Relaxed structures from a DFT study of the reaction GeH3* → GeH2* + H* (decomposition of an adsorbed fragment; the group's H moves to a surface Si atom that is three or more bonds from its site, and its Ge atom bonds to a surface Si atom that is bonded to its site) at the two atoms of one dimer (Si-GeH3 and Si-H) on otherwise clean Si(001)-2×1, with one C atom in the nearest like top site that isn't bonded to the site

They can include metastable forms and reference structures, such as a clean host or a free molecule. Learned potentials proposed many of the starting structures, and made any amorphous part.

A slab (CGeH36Si111), relaxed in r2SCAN+rVV10 with the first 64 atoms held:
149
Lattice="15.3748 0 0 0 15.3748 0 0 0 25" pbc="T T F"
H 1.922 0.789 6
H 5.766 0.789 6
H 9.609 0.789 6
H 13.453 0.789 6
H 1.922 3.055 6
H 5.766 3.055 6
H 9.609 3.055 6
H 13.453 3.055 6
H 1.922 4.633 6
H 5.766 4.633 6
H 9.609 4.633 6
H 13.453 4.633 6
H 1.922 6.899 6
H 5.766 6.899 6
H 9.609 6.899 6
H 13.453 6.899 6
H 1.922 8.476 6
H 5.766 8.476 6
H 9.609 8.476 6
H 13.453 8.476 6
H 1.922 10.742 6
H 5.766 10.742 6
H 9.609 10.742 6
H 13.453 10.742 6
H 1.922 12.32 6
H 5.766 12.32 6
H 9.609 12.32 6
H 13.453 12.32 6
H 1.922 14.586 6
H 5.766 14.586 6
H 9.609 14.586 6
H 13.453 14.586 6
Si 1.922 1.922 6.968
Si 5.766 1.922 6.968
Si 9.609 1.922 6.968
Si 13.453 1.922 6.968
Si 1.922 5.766 6.968
Si 5.766 5.766 6.968
Si 9.609 5.766 6.968
Si 13.453 5.766 6.968
Si 1.922 9.609 6.968
Si 5.766 9.609 6.968
Si 9.609 9.609 6.968
Si 13.453 9.609 6.968
Si 1.922 13.453 6.968
Si 5.766 13.453 6.968
Si 9.609 13.453 6.968
Si 13.453 13.453 6.968
Si 0 1.922 8.327
Si 3.844 1.922 8.327
Si 7.687 1.922 8.327
Si 11.531 1.922 8.327
Si 0 5.766 8.327
Si 3.844 5.766 8.327
Si 7.687 5.766 8.327
Si 11.531 5.766 8.327
Si 0 9.609 8.327
Si 3.844 9.609 8.327
Si 7.687 9.609 8.327
Si 11.531 9.609 8.327
Si 0 13.453 8.327
Si 3.844 13.453 8.327
Si 7.687 13.453 8.327
Si 11.531 13.453 8.327
Si 3.915 0.007 9.691
Si 15.354 0.003 9.694
Si 3.853 3.843 9.678
Si 7.632 3.844 9.68
Si 11.552 3.84 9.675
Si 15.311 3.841 9.682
Si 3.914 7.682 9.691
Si 7.65 7.691 9.671
Si 11.597 7.69 9.674
Si 15.356 7.685 9.691
Si 3.869 11.531 9.689
Si 7.635 11.53 9.693
Si 11.542 11.531 9.693
Si 15.313 11.533 9.682
Si 7.66 15.372 9.676
Si 11.604 15.373 9.677
Si 1.955 0.003 10.943
Si 1.888 3.844 10.941
Si 9.594 3.838 10.931
Si 1.955 7.685 10.944
Si 9.624 7.726 10.893
Si 1.894 11.532 10.938
Si 9.636 15.324 10.902
Si 9.583 11.52 10.976
Si 13.422 3.833 11.138
Si 5.731 3.852 11.123
Si 13.471 7.681 11.149
Si 13.426 11.54 11.14
Si 5.807 0.024 11.163
Si 13.473 0.009 11.161
Si 5.801 7.672 11.164
Si 5.749 11.532 11.153
Si 9.619 1.863 12.199
Si 9.596 5.81 12.18
Si 1.922 1.924 12.272
Si 1.925 5.763 12.272
Si 1.92 9.611 12.267
Si 9.574 9.589 12.277
Si 1.922 13.453 12.266
Si 9.609 13.451 12.28
Si 13.46 9.614 12.542
Si 13.424 1.936 12.583
Si 5.79 1.972 12.57
Si 5.801 5.729 12.573
Si 13.451 5.745 12.551
Si 5.774 9.604 12.56
Si 5.77 13.468 12.554
Si 13.445 13.456 12.565
Si 11.375 5.809 13.736
Si 3.744 1.832 13.805
Si 11.353 1.796 13.812
Si 0.1 2.032 13.811
Si 7.858 2.217 13.781
Si 7.89 5.552 13.758
Si 0.105 5.65 13.808
Si 3.75 5.865 13.803
Si 3.738 9.504 13.799
Si 7.802 9.601 13.816
Si 11.418 9.571 13.77
Si 0.108 9.722 13.804
Si 0.108 13.349 13.804
Si 7.799 13.441 13.807
Si 3.739 13.565 13.801
Si 11.412 13.584 13.822
C 8.541 3.871 14.33
Si 10.337 3.824 14.418
Si 0.995 0.006 14.538
Si 2.846 3.85 14.547
Si 0.984 7.686 14.531
Si 2.857 11.534 14.537
Si 10.496 11.568 14.538
Si 8.68 0.138 14.591
Si 8.344 7.578 14.993
Si 10.736 7.681 15.008
Si 3.206 7.686 15.249
Si 8.285 11.53 15.187
Si 3.223 0.008 15.256
Si 10.907 0.01 15.304
Si 0.621 3.842 15.275
Si 0.632 11.536 15.265
H 11.314 7.657 16.382
H 6.103 7.568 17.344
Ge 7.627 7.572 17.259
H 8.162 6.321 17.951
H 8.163 8.803 17.982

A slab (CGeH36Si111), relaxed in r2SCAN+rVV10 with the first 64 atoms held:
149
Lattice="15.3748 0 0 0 15.3748 0 0 0 25" pbc="T T F"
H 1.922 0.789 6
H 5.766 0.789 6
H 9.609 0.789 6
H 13.453 0.789 6
H 1.922 3.055 6
H 5.766 3.055 6
H 9.609 3.055 6
H 13.453 3.055 6
H 1.922 4.633 6
H 5.766 4.633 6
H 9.609 4.633 6
H 13.453 4.633 6
H 1.922 6.899 6
H 5.766 6.899 6
H 9.609 6.899 6
H 13.453 6.899 6
H 1.922 8.476 6
H 5.766 8.476 6
H 9.609 8.476 6
H 13.453 8.476 6
H 1.922 10.742 6
H 5.766 10.742 6
H 9.609 10.742 6
H 13.453 10.742 6
H 1.922 12.32 6
H 5.766 12.32 6
H 9.609 12.32 6
H 13.453 12.32 6
H 1.922 14.586 6
H 5.766 14.586 6
H 9.609 14.586 6
H 13.453 14.586 6
Si 1.922 1.922 6.968
Si 5.766 1.922 6.968
Si 9.609 1.922 6.968
Si 13.453 1.922 6.968
Si 1.922 5.766 6.968
Si 5.766 5.766 6.968
Si 9.609 5.766 6.968
Si 13.453 5.766 6.968
Si 1.922 9.609 6.968
Si 5.766 9.609 6.968
Si 9.609 9.609 6.968
Si 13.453 9.609 6.968
Si 1.922 13.453 6.968
Si 5.766 13.453 6.968
Si 9.609 13.453 6.968
Si 13.453 13.453 6.968
Si 0 1.922 8.327
Si 3.844 1.922 8.327
Si 7.687 1.922 8.327
Si 11.531 1.922 8.327
Si 0 5.766 8.327
Si 3.844 5.766 8.327
Si 7.687 5.766 8.327
Si 11.531 5.766 8.327
Si 0 9.609 8.327
Si 3.844 9.609 8.327
Si 7.687 9.609 8.327
Si 11.531 9.609 8.327
Si 0 13.453 8.327
Si 3.844 13.453 8.327
Si 7.687 13.453 8.327
Si 11.531 13.453 8.327
Si 3.916 0.007 9.692
Si 15.354 0.003 9.694
Si 3.853 3.843 9.679
Si 7.632 3.845 9.68
Si 11.551 3.839 9.675
Si 15.31 3.842 9.682
Si 3.915 7.682 9.691
Si 7.652 7.691 9.671
Si 11.597 7.69 9.674
Si 15.357 7.685 9.691
Si 3.868 11.532 9.69
Si 7.635 11.53 9.692
Si 11.541 11.531 9.694
Si 15.313 11.533 9.682
Si 7.661 15.372 9.676
Si 11.603 15.373 9.676
Si 1.955 0.003 10.943
Si 1.888 3.844 10.941
Si 9.593 3.838 10.932
Si 1.955 7.685 10.945
Si 9.625 7.725 10.893
Si 1.894 11.532 10.939
Si 9.637 15.323 10.901
Si 9.582 11.522 10.976
Si 13.421 3.834 11.138
Si 5.731 3.852 11.122
Si 13.472 7.681 11.149
Si 13.424 11.539 11.141
Si 5.808 0.023 11.164
Si 13.472 0.009 11.161
Si 5.802 7.673 11.164
Si 5.749 11.531 11.153
Si 9.623 1.862 12.198
Si 9.597 5.81 12.181
Si 1.922 1.925 12.272
Si 1.926 5.763 12.272
Si 1.923 9.611 12.268
Si 9.574 9.59 12.276
Si 1.922 13.453 12.267
Si 9.608 13.452 12.283
Si 13.459 9.614 12.543
Si 13.424 1.936 12.582
Si 5.791 1.972 12.57
Si 5.802 5.729 12.573
Si 13.45 5.745 12.552
Si 5.776 9.604 12.561
Si 5.77 13.467 12.555
Si 13.444 13.456 12.566
Si 11.375 5.81 13.738
Si 3.745 1.831 13.806
Si 11.356 1.797 13.814
Si 0.1 2.033 13.81
Si 7.861 2.216 13.779
Si 0.105 5.649 13.808
Si 7.891 5.553 13.76
Si 3.751 5.865 13.804
Si 3.74 9.504 13.801
Si 7.804 9.601 13.816
Si 11.416 9.57 13.771
Si 0.108 9.721 13.804
Si 0.108 13.348 13.804
Si 7.798 13.435 13.811
Si 3.739 13.565 13.803
Si 11.413 13.584 13.826
C 8.544 3.871 14.325
Si 10.339 3.825 14.42
Si 0.995 0.005 14.535
Si 2.845 3.849 14.545
Si 0.986 7.685 14.53
Si 2.859 11.534 14.54
Si 10.496 11.568 14.537
Si 8.68 0.134 14.589
Si 8.342 7.579 14.995
Si 10.735 7.682 15.011
Si 8.288 11.527 15.192
Si 3.22 0.008 15.257
Si 10.904 0.011 15.304
Si 0.622 3.842 15.276
Si 3.208 7.686 15.25
Si 0.633 11.535 15.264
H 11.315 7.658 16.385
Ge 7.566 7.581 17.241
H 6.039 7.577 17.264
H 8.073 6.335 17.962
H 8.071 8.816 17.98

A slab (CGeH36Si111), relaxed in r2SCAN+rVV10 with the first 64 atoms held:
149
Lattice="15.3748 0 0 0 15.3748 0 0 0 25" pbc="T T F"
H 1.922 0.789 6
H 5.766 0.789 6
H 9.609 0.789 6
H 13.453 0.789 6
H 1.922 3.055 6
H 5.766 3.055 6
H 9.609 3.055 6
H 13.453 3.055 6
H 1.922 4.633 6
H 5.766 4.633 6
H 9.609 4.633 6
H 13.453 4.633 6
H 1.922 6.899 6
H 5.766 6.899 6
H 9.609 6.899 6
H 13.453 6.899 6
H 1.922 8.476 6
H 5.766 8.476 6
H 9.609 8.476 6
H 13.453 8.476 6
H 1.922 10.742 6
H 5.766 10.742 6
H 9.609 10.742 6
H 13.453 10.742 6
H 1.922 12.32 6
H 5.766 12.32 6
H 9.609 12.32 6
H 13.453 12.32 6
H 1.922 14.586 6
H 5.766 14.586 6
H 9.609 14.586 6
H 13.453 14.586 6
Si 1.922 1.922 6.968
Si 5.766 1.922 6.968
Si 9.609 1.922 6.968
Si 13.453 1.922 6.968
Si 1.922 5.766 6.968
Si 5.766 5.766 6.968
Si 9.609 5.766 6.968
Si 13.453 5.766 6.968
Si 1.922 9.609 6.968
Si 5.766 9.609 6.968
Si 9.609 9.609 6.968
Si 13.453 9.609 6.968
Si 1.922 13.453 6.968
Si 5.766 13.453 6.968
Si 9.609 13.453 6.968
Si 13.453 13.453 6.968
Si 0 1.922 8.327
Si 3.844 1.922 8.327
Si 7.687 1.922 8.327
Si 11.531 1.922 8.327
Si 0 5.766 8.327
Si 3.844 5.766 8.327
Si 7.687 5.766 8.327
Si 11.531 5.766 8.327
Si 0 9.609 8.327
Si 3.844 9.609 8.327
Si 7.687 9.609 8.327
Si 11.531 9.609 8.327
Si 0 13.453 8.327
Si 3.844 13.453 8.327
Si 7.687 13.453 8.327
Si 11.531 13.453 8.327
Si 3.916 0.007 9.691
Si 15.354 0.004 9.693
Si 3.853 3.843 9.679
Si 7.631 3.844 9.68
Si 11.551 3.84 9.675
Si 15.311 3.841 9.682
Si 3.916 7.682 9.69
Si 7.652 7.691 9.671
Si 11.597 7.69 9.674
Si 15.357 7.684 9.691
Si 3.869 11.532 9.69
Si 7.634 11.53 9.693
Si 11.541 11.531 9.694
Si 15.313 11.533 9.682
Si 7.66 15.372 9.676
Si 11.603 15.373 9.676
Si 1.956 0.002 10.942
Si 1.889 3.844 10.942
Si 9.593 3.839 10.931
Si 1.956 7.686 10.942
Si 9.626 7.726 10.893
Si 1.894 11.532 10.939
Si 9.636 15.324 10.9
Si 9.581 11.522 10.977
Si 13.422 3.834 11.137
Si 5.731 3.852 11.123
Si 13.472 7.681 11.149
Si 13.425 11.539 11.14
Si 5.808 0.023 11.165
Si 13.473 0.009 11.161
Si 5.802 7.673 11.165
Si 5.748 11.532 11.154
Si 9.622 1.864 12.197
Si 9.597 5.81 12.181
Si 1.922 1.923 12.272
Si 1.927 5.764 12.272
Si 1.921 9.61 12.267
Si 9.575 9.59 12.277
Si 1.921 13.453 12.267
Si 9.609 13.453 12.283
Si 13.459 9.614 12.544
Si 13.425 1.936 12.581
Si 5.79 1.971 12.572
Si 5.803 5.729 12.574
Si 13.451 5.745 12.552
Si 5.775 9.603 12.562
Si 5.768 13.468 12.558
Si 13.444 13.456 12.565
Si 11.376 5.81 13.737
Si 3.743 1.83 13.807
Si 11.357 1.799 13.812
Si 0.1 2.032 13.811
Si 7.862 2.216 13.779
Si 7.892 5.552 13.76
Si 0.107 5.651 13.809
Si 3.752 5.867 13.805
Si 3.738 9.502 13.799
Si 7.804 9.602 13.816
Si 11.417 9.57 13.773
Si 0.109 9.722 13.803
Si 0.108 13.346 13.805
Si 7.798 13.436 13.811
Si 3.736 13.567 13.804
Si 11.414 13.583 13.826
C 8.544 3.87 14.327
Si 10.339 3.825 14.419
Si 0.988 0.004 14.542
Si 2.847 3.851 14.546
Si 0.987 7.685 14.533
Si 2.852 11.534 14.533
Si 10.493 11.567 14.536
Si 8.683 0.134 14.589
Si 8.343 7.578 14.995
Si 10.736 7.681 15.011
Si 8.287 11.528 15.194
Si 3.215 0.009 15.26
Si 10.908 0.012 15.302
Si 0.624 3.842 15.276
Si 3.209 7.687 15.254
Si 0.63 11.533 15.27
H 11.314 7.656 16.385
H 6.079 7.603 17.315
Ge 7.605 7.581 17.255
H 8.106 6.322 17.957
H 8.149 8.804 17.986

A slab (CGeH36Si111), relaxed in r2SCAN+rVV10 with the first 64 atoms held:
149
Lattice="15.3748 0 0 0 15.3748 0 0 0 25" pbc="T T F"
H 1.922 0.789 6
H 5.766 0.789 6
H 9.609 0.789 6
H 13.453 0.789 6
H 1.922 3.055 6
H 5.766 3.055 6
H 9.609 3.055 6
H 13.453 3.055 6
H 1.922 4.633 6
H 5.766 4.633 6
H 9.609 4.633 6
H 13.453 4.633 6
H 1.922 6.899 6
H 5.766 6.899 6
H 9.609 6.899 6
H 13.453 6.899 6
H 1.922 8.476 6
H 5.766 8.476 6
H 9.609 8.476 6
H 13.453 8.476 6
H 1.922 10.742 6
H 5.766 10.742 6
H 9.609 10.742 6
H 13.453 10.742 6
H 1.922 12.32 6
H 5.766 12.32 6
H 9.609 12.32 6
H 13.453 12.32 6
H 1.922 14.586 6
H 5.766 14.586 6
H 9.609 14.586 6
H 13.453 14.586 6
Si 1.922 1.922 6.968
Si 5.766 1.922 6.968
Si 9.609 1.922 6.968
Si 13.453 1.922 6.968
Si 1.922 5.766 6.968
Si 5.766 5.766 6.968
Si 9.609 5.766 6.968
Si 13.453 5.766 6.968
Si 1.922 9.609 6.968
Si 5.766 9.609 6.968
Si 9.609 9.609 6.968
Si 13.453 9.609 6.968
Si 1.922 13.453 6.968
Si 5.766 13.453 6.968
Si 9.609 13.453 6.968
Si 13.453 13.453 6.968
Si 0 1.922 8.327
Si 3.844 1.922 8.327
Si 7.687 1.922 8.327
Si 11.531 1.922 8.327
Si 0 5.766 8.327
Si 3.844 5.766 8.327
Si 7.687 5.766 8.327
Si 11.531 5.766 8.327
Si 0 9.609 8.327
Si 3.844 9.609 8.327
Si 7.687 9.609 8.327
Si 11.531 9.609 8.327
Si 0 13.453 8.327
Si 3.844 13.453 8.327
Si 7.687 13.453 8.327
Si 11.531 13.453 8.327
Si 3.913 0.002 9.697
Si 7.653 -0.001 9.691
Si 15.341 -0.001 9.697
Si 3.862 3.846 9.681
Si 7.626 3.847 9.679
Si 15.323 3.845 9.673
Si 11.559 3.852 9.673
Si 3.901 7.674 9.674
Si 7.653 7.681 9.668
Si 11.607 7.674 9.668
Si 15.356 7.684 9.69
Si 3.872 11.538 9.685
Si 7.656 11.538 9.695
Si 11.572 11.543 9.676
Si 15.325 11.533 9.679
Si 11.549 15.365 9.715
Si 1.946 -0.001 10.942
Si 1.896 3.842 10.94
Si 9.594 3.877 10.925
Si 1.954 7.687 10.942
Si 9.637 7.696 10.883
Si 1.902 11.53 10.941
Si 9.629 11.58 10.949
Si 9.582 15.323 11.005
Si 5.737 3.845 11.139
Si 13.437 3.847 11.119
Si 5.781 7.652 11.127
Si 13.475 7.692 11.15
Si 13.446 11.531 11.134
Si 5.754 11.553 11.137
Si 5.801 0.005 11.182
Si 13.449 15.358 11.165
Si 9.721 9.614 12.146
Si 9.57 1.941 12.214
Si 9.564 5.815 12.242
Si 1.925 1.922 12.267
Si 1.92 5.763 12.265
Si 1.94 9.609 12.272
Si 1.914 13.452 12.27
Si 9.552 13.424 12.414
Si 13.472 1.94 12.532
Si 13.458 5.749 12.541
Si 5.755 9.594 12.467
Si 13.456 9.616 12.549
Si 5.791 1.959 12.578
Si 5.785 5.736 12.58
Si 13.427 13.431 12.579
Si 5.787 13.451 12.601
Si 7.863 9.55 13.483
Si 3.742 1.822 13.806
Si 11.422 1.891 13.756
Si 0.112 2.031 13.807
Si 7.862 2.11 13.79
Si 7.842 5.614 13.845
Si 0.108 5.653 13.809
Si 11.394 5.835 13.753
Si 3.737 5.865 13.803
Si 3.77 9.501 13.796
Si 0.113 9.719 13.794
Si 11.415 9.679 13.759
Si 0.099 13.329 13.809
Si 3.732 13.562 13.797
Si 11.416 13.273 13.88
Si 7.756 13.438 13.97
Si 10.342 3.85 14.345
Si 2.842 3.843 14.543
Si 0.994 7.69 14.528
Si 2.872 11.525 14.535
Si 0.979 15.363 14.534
C 8.431 3.857 14.586
Si 10.487 15.297 14.572
Si 8.367 7.766 14.972
Si 10.761 7.756 14.963
Si 8.45 11.287 14.989
Si 8.281 0.13 15.123
Si 3.202 0.001 15.253
Si 0.619 3.842 15.275
Si 3.221 7.688 15.25
Si 10.86 11.427 15.251
Si 0.647 11.518 15.264
H 8.206 3.832 15.662
H 11.32 7.697 16.346
H 6.108 9.518 16.551
Ge 7.649 9.54 16.566
H 8.106 9.469 18.033

A slab (CGeH36Si111), relaxed in r2SCAN+rVV10 with the first 64 atoms held:
149
Lattice="15.3748 0 0 0 15.3748 0 0 0 25" pbc="T T F"
H 1.922 0.789 6
H 5.766 0.789 6
H 9.609 0.789 6
H 13.453 0.789 6
H 1.922 3.055 6
H 5.766 3.055 6
H 9.609 3.055 6
H 13.453 3.055 6
H 1.922 4.633 6
H 5.766 4.633 6
H 9.609 4.633 6
H 13.453 4.633 6
H 1.922 6.899 6
H 5.766 6.899 6
H 9.609 6.899 6
H 13.453 6.899 6
H 1.922 8.476 6
H 5.766 8.476 6
H 9.609 8.476 6
H 13.453 8.476 6
H 1.922 10.742 6
H 5.766 10.742 6
H 9.609 10.742 6
H 13.453 10.742 6
H 1.922 12.32 6
H 5.766 12.32 6
H 9.609 12.32 6
H 13.453 12.32 6
H 1.922 14.586 6
H 5.766 14.586 6
H 9.609 14.586 6
H 13.453 14.586 6
Si 1.922 1.922 6.968
Si 5.766 1.922 6.968
Si 9.609 1.922 6.968
Si 13.453 1.922 6.968
Si 1.922 5.766 6.968
Si 5.766 5.766 6.968
Si 9.609 5.766 6.968
Si 13.453 5.766 6.968
Si 1.922 9.609 6.968
Si 5.766 9.609 6.968
Si 9.609 9.609 6.968
Si 13.453 9.609 6.968
Si 1.922 13.453 6.968
Si 5.766 13.453 6.968
Si 9.609 13.453 6.968
Si 13.453 13.453 6.968
Si 0 1.922 8.327
Si 3.844 1.922 8.327
Si 7.687 1.922 8.327
Si 11.531 1.922 8.327
Si 0 5.766 8.327
Si 3.844 5.766 8.327
Si 7.687 5.766 8.327
Si 11.531 5.766 8.327
Si 0 9.609 8.327
Si 3.844 9.609 8.327
Si 7.687 9.609 8.327
Si 11.531 9.609 8.327
Si 0 13.453 8.327
Si 3.844 13.453 8.327
Si 7.687 13.453 8.327
Si 11.531 13.453 8.327
Si 3.914 0.004 9.696
Si 15.341 0.001 9.697
Si 3.86 3.847 9.682
Si 7.631 3.849 9.681
Si 15.318 3.844 9.678
Si 11.554 3.852 9.677
Si 3.9 7.674 9.672
Si 7.649 7.683 9.662
Si 11.605 7.675 9.667
Si 15.361 7.683 9.684
Si 3.867 11.537 9.681
Si 7.649 11.533 9.688
Si 11.566 11.544 9.676
Si 15.325 11.534 9.677
Si 7.667 15.372 9.7
Si 11.551 15.365 9.721
Si 1.946 0.001 10.942
Si 1.893 3.843 10.942
Si 9.592 3.881 10.937
Si 1.955 7.685 10.942
Si 9.631 7.685 10.875
Si 1.902 11.531 10.941
Si 9.617 11.564 10.944
Si 9.594 15.325 11.033
Si 13.43 3.841 11.128
Si 5.738 3.855 11.136
Si 5.78 7.649 11.124
Si 13.483 7.681 11.138
Si 5.748 11.547 11.128
Si 13.444 11.539 11.129
Si 5.807 0.013 11.177
Si 13.454 15.37 11.17
Si 9.715 9.602 12.136
Si 9.601 1.945 12.234
Si 9.579 5.822 12.243
Si 1.923 1.923 12.27
Si 1.924 5.764 12.269
Si 1.946 9.608 12.268
Si 1.914 13.453 12.266
Si 9.564 13.396 12.407
Si 13.46 5.751 12.54
Si 5.749 9.589 12.464
Si 13.493 9.612 12.519
Si 13.447 1.944 12.559
Si 5.784 1.969 12.573
Si 5.796 5.743 12.587
Si 13.44 13.437 12.574
Si 5.766 13.451 12.578
Si 7.86 9.517 13.478
Si 11.398 5.833 13.744
Si 11.458 9.621 13.708
Si 3.74 1.825 13.808
Si 11.394 1.882 13.791
Si 0.105 2.031 13.806
Si 7.854 2.208 13.771
Si 7.863 5.635 13.845
Si 0.108 5.652 13.809
Si 3.742 5.864 13.804
Si 3.77 9.499 13.798
Si 0.128 9.717 13.793
Si 0.106 13.334 13.808
Si 11.417 13.415 13.849
Si 3.727 13.562 13.796
Si 7.732 13.373 13.94
Si 10.395 3.868 14.44
Si 2.844 3.845 14.546
Si 0.998 7.684 14.527
Si 2.874 11.524 14.533
Si 0.979 15.37 14.535
Si 8.583 0.108 14.598
C 8.459 3.901 14.6
Si 10.788 7.747 14.967
Si 8.392 7.764 14.974
Si 8.418 11.253 14.988
Si 10.794 11.457 14.953
Si 10.804 15.368 15.048
Si 3.204 0.001 15.252
Si 0.62 3.84 15.273
Si 3.224 7.686 15.252
Si 0.65 11.52 15.262
H 8.19 3.868 15.663
H 11.347 7.726 16.351
H 6.142 9.52 16.608
Ge 7.681 9.512 16.588
H 8.179 9.485 18.042

A slab (CGeH36Si111), relaxed in r2SCAN+rVV10 with the first 64 atoms held:
149
Lattice="15.3748 0 0 0 15.3748 0 0 0 25" pbc="T T F"
H 1.922 0.789 6
H 5.766 0.789 6
H 9.609 0.789 6
H 13.453 0.789 6
H 1.922 3.055 6
H 5.766 3.055 6
H 9.609 3.055 6
H 13.453 3.055 6
H 1.922 4.633 6
H 5.766 4.633 6
H 9.609 4.633 6
H 13.453 4.633 6
H 1.922 6.899 6
H 5.766 6.899 6
H 9.609 6.899 6
H 13.453 6.899 6
H 1.922 8.476 6
H 5.766 8.476 6
H 9.609 8.476 6
H 13.453 8.476 6
H 1.922 10.742 6
H 5.766 10.742 6
H 9.609 10.742 6
H 13.453 10.742 6
H 1.922 12.32 6
H 5.766 12.32 6
H 9.609 12.32 6
H 13.453 12.32 6
H 1.922 14.586 6
H 5.766 14.586 6
H 9.609 14.586 6
H 13.453 14.586 6
Si 1.922 1.922 6.968
Si 5.766 1.922 6.968
Si 9.609 1.922 6.968
Si 13.453 1.922 6.968
Si 1.922 5.766 6.968
Si 5.766 5.766 6.968
Si 9.609 5.766 6.968
Si 13.453 5.766 6.968
Si 1.922 9.609 6.968
Si 5.766 9.609 6.968
Si 9.609 9.609 6.968
Si 13.453 9.609 6.968
Si 1.922 13.453 6.968
Si 5.766 13.453 6.968
Si 9.609 13.453 6.968
Si 13.453 13.453 6.968
Si 0 1.922 8.327
Si 3.844 1.922 8.327
Si 7.687 1.922 8.327
Si 11.531 1.922 8.327
Si 0 5.766 8.327
Si 3.844 5.766 8.327
Si 7.687 5.766 8.327
Si 11.531 5.766 8.327
Si 0 9.609 8.327
Si 3.844 9.609 8.327
Si 7.687 9.609 8.327
Si 11.531 9.609 8.327
Si 0 13.453 8.327
Si 3.844 13.453 8.327
Si 7.687 13.453 8.327
Si 11.531 13.453 8.327
Si 3.91 0.003 9.696
Si 15.337 0.002 9.699
Si 3.865 3.845 9.685
Si 7.637 3.847 9.685
Si 15.321 3.845 9.677
Si 11.562 3.852 9.671
Si 3.899 7.674 9.674
Si 7.653 7.684 9.668
Si 11.6 7.674 9.672
Si 15.353 7.682 9.691
Si 3.872 11.539 9.683
Si 7.648 11.536 9.687
Si 11.572 11.542 9.67
Si 15.329 11.533 9.675
Si 7.652 15.371 9.692
Si 11.544 15.366 9.717
Si 1.943 0.003 10.942
Si 1.895 3.843 10.94
Si 9.607 3.872 10.93
Si 1.952 7.683 10.942
Si 9.63 7.672 10.891
Si 1.904 11.531 10.939
Si 9.623 11.569 10.93
Si 9.576 15.339 11.008
Si 5.743 3.845 11.141
Si 13.435 3.849 11.126
Si 5.779 7.646 11.124
Si 13.448 11.533 11.125
Si 5.752 11.553 11.135
Si 5.798 0.015 11.178
Si 13.443 0.004 11.167
Si 13.471 7.672 11.152
Si 9.699 9.607 12.131
Si 9.588 1.945 12.229
Si 1.922 1.925 12.272
Si 1.919 5.762 12.271
Si 9.586 5.8 12.257
Si 1.942 9.608 12.266
Si 1.915 13.453 12.265
Si 9.538 13.413 12.377
Si 5.745 9.59 12.46
Si 13.487 9.613 12.527
Si 5.8 1.962 12.586
Si 13.444 1.952 12.557
Si 5.795 5.737 12.584
Si 13.433 5.741 12.566
Si 13.452 13.438 12.559
Si 5.775 13.458 12.589
Si 7.85 9.536 13.487
Si 11.441 9.591 13.715
Si 3.745 1.826 13.805
Si 0.102 2.037 13.809
Si 11.381 1.997 13.774
Si 7.878 2.152 13.792
Si 0.099 5.648 13.81
Si 7.855 5.589 13.841
Si 11.362 5.765 13.781
Si 3.742 5.864 13.801
Si 3.766 9.498 13.796
Si 0.126 9.714 13.795
Si 0.108 13.335 13.809
Si 11.425 13.387 13.83
Si 3.729 13.567 13.798
Si 7.751 13.462 13.95
Si 0.978 0.001 14.535
Si 2.845 3.845 14.546
Si 0.995 7.679 14.53
Si 2.875 11.527 14.53
Si 10.499 0.01 14.58
C 8.398 3.867 14.634
Si 10.368 3.872 14.795
Si 10.718 11.447 14.931
Si 10.782 7.712 14.96
Si 8.385 7.752 14.963
Si 8.334 11.297 14.994
Si 8.292 0.142 15.095
Si 3.202 0.006 15.254
Si 0.623 3.843 15.278
Si 3.222 7.685 15.252
Si 0.653 11.52 15.262
H 8.024 3.841 15.667
H 11.333 7.737 16.348
H 6.139 9.495 16.632
Ge 7.678 9.498 16.584
H 8.197 9.487 18.032
